Relaxed surfaces of Fe2O3 (R-3c)

Miller indices refer to the conventional cell with roughly a = 5.0 Å, c = 13.8 Å. A slab's termination, or an adsorbate's site, needn't be the most stable one. Unless it was free, the lattice is the bulk crystal's, which may come from another functional.

A (01-12) slab with H added as an adsorbate (Fe8HO12, net moment 1 μB), relaxed in r2SCAN+U with the first 6 atoms held:
21
Lattice="5.0481 0 0 0 5.4414 0 0 0 20.0875" pbc="T T F"
O 1.716 0.804 5.885
O 0.813 3.524 5.889
Fe 0.175 1.762 6.296
Fe 2.354 4.486 6.299
O 4.058 0.229 6.848
O 3.516 2.951 6.845
Fe 2.608 1.444 7.666
Fe 4.968 4.169 7.678
O 0.813 2.158 8.126
O 1.706 4.873 8.154
O 3.354 1.297 9.417
O 4.222 3.969 9.519
Fe 0.029 2.063 9.845
Fe 2.445 4.838 9.961
O 0.919 0.599 10.73
O 1.494 3.318 10.761
Fe 4.911 4.528 11.293
Fe 2.637 1.787 11.371
O 3.337 5.431 11.71
O 4.279 2.81 12.135
H 4.912 2.224 12.561

A (01-12) slab with H added as an adsorbate (Fe8HO12, net moment 1 μB), relaxed in r2SCAN+U with the first 6 atoms held:
21
Lattice="5.0481 0 0 0 5.4414 0 0 0 20.0875" pbc="T T F"
O 1.716 0.804 5.885
O 0.813 3.524 5.889
Fe 0.175 1.762 6.296
Fe 2.354 4.486 6.299
O 4.058 0.229 6.848
O 3.516 2.951 6.845
Fe 2.609 1.426 7.672
Fe 4.976 4.174 7.662
O 0.824 2.145 8.137
O 1.701 4.894 8.125
O 3.308 1.377 9.474
O 4.301 3.963 9.496
Fe 0.038 2.106 9.849
Fe 2.381 4.693 9.949
O 0.863 0.61 10.842
O 1.397 3.201 10.939
Fe 2.544 1.612 11.264
Fe 4.86 4.52 11.268
O 3.308 5.416 11.799
O 4.05 2.705 11.967
H 4.649 2.151 12.476
